Relaxed structures from a DFT study of the aqueous cleavage of the Ge-Ge bond of GeH2(GeH3)-GeH3 (a cluster model of germanium) by water (helped by H3PO4); 3 further explicit waters

They can include metastable forms and fragments. Learned potentials proposed many of the starting structures.

The reactants' complex (3 Ge, 19 H, 8 O and 1 P atoms, singlet), relaxed in B3LYP-D4 in a continuum of water:
31
pbc="F F F"
Ge -2.218 -1.919 -0.886
Ge -0.022 -2.572 -0.058
Ge 1.725 -2.223 -1.717
O 2.769 -0.019 1.083
O 0.163 2.435 2.368
P -0.476 1.732 1.132
O -1.41 0.554 1.665
O 0.509 1.226 0.131
O -1.481 2.801 0.622
O 2.213 1.299 3.378
O -2.484 2.383 -1.681
O -0.106 1.424 -2.534
H -2.654 -2.878 -2.015
H -3.276 -1.989 0.236
H -2.203 -0.488 -1.45
H 0.306 -1.794 1.24
H -0.06 -4.069 0.33
H 3.109 -2.629 -1.167
H 1.431 -3.09 -2.96
H 1.791 -0.75 -2.162
H 1.966 0.367 0.659
H 2.573 -0.965 1.156
H 0.975 1.967 2.8
H -0.969 -0.314 1.721
H 0.186 1.292 -1.601
H 1.977 0.68 4.087
H 2.509 0.732 2.615
H -3.132 1.661 -1.643
H -1.688 1.99 -2.131
H -1.926 2.62 -0.295
H -0.1 0.537 -2.923

The products' complex (3 Ge, 19 H, 8 O and 1 P atoms, singlet), relaxed in B3LYP-D4 in a continuum of water:
31
pbc="F F F"
Ge -3.207 2.188 0.3
Ge -2.121 0.306 1.401
Ge 3.283 1.389 1.906
O -0.286 0.632 1.321
O 0.864 1.507 -3.357
P 0.543 0.796 -2.1
O 0.462 1.804 -0.893
O -0.842 0.056 -2.075
O 1.648 -0.287 -1.784
O -0.343 -3.534 -0.267
O 1.24 -1.44 0.537
O -1.011 -2.432 -2.642
H -3.059 2.08 -1.226
H -2.543 3.489 0.789
H -4.702 2.21 0.67
H -2.427 0.169 2.904
H -2.232 -1.047 0.682
H 3.117 -0.013 2.52
H 4.55 2.048 2.482
H 2.058 2.25 2.259
H -0.364 -2.733 -3.299
H 0.036 1.156 2.073
H 3.413 1.272 0.38
H 0.179 1.39 -0.015
H -0.865 -0.932 -2.349
H 0.221 -2.821 0.117
H -1.121 -3.578 0.311
H 1.543 -0.768 -0.901
H 0.708 -0.713 0.956
H -0.769 -2.895 -1.795
H 2.026 -1.548 1.095

An intermediate (3 Ge, 19 H, 8 O and 1 P atoms, singlet), relaxed in B3LYP-D4 in a continuum of water:
31
pbc="F F F"
Ge -3.338 1.832 -0.025
Ge -2.661 0.005 -1.484
Ge 0.081 -3.328 -1.496
O 1.546 3.827 2.374
O 1.684 0.064 2.096
P 0.284 0.56 1.597
O 0.447 1.113 0.134
O -0.79 -0.471 1.723
O -0.064 1.804 2.469
O -2.066 -1.358 -0.29
O 2.84 -1.648 0.571
O 1.881 -0.229 -1.606
H -4.494 2.583 -0.709
H -3.817 1.238 1.309
H -2.158 2.785 0.207
H -1.451 0.239 -2.401
H -3.786 -0.735 -2.222
H 1.25 -3.794 -0.516
H 1.043 -2.631 -2.569
H -0.06 -4.701 -2.278
H 1.604 4.182 1.471
H 2.455 3.571 2.598
H 2.131 -0.668 1.532
H 0.965 0.565 -0.536
H 2.36 0.299 -2.265
H -1.566 -0.993 0.531
H -1.408 -2.074 -0.725
H 2.689 -1.173 -0.277
H 2.343 -2.479 0.461
H 0.584 2.588 2.421
H 1.471 -0.971 -2.096
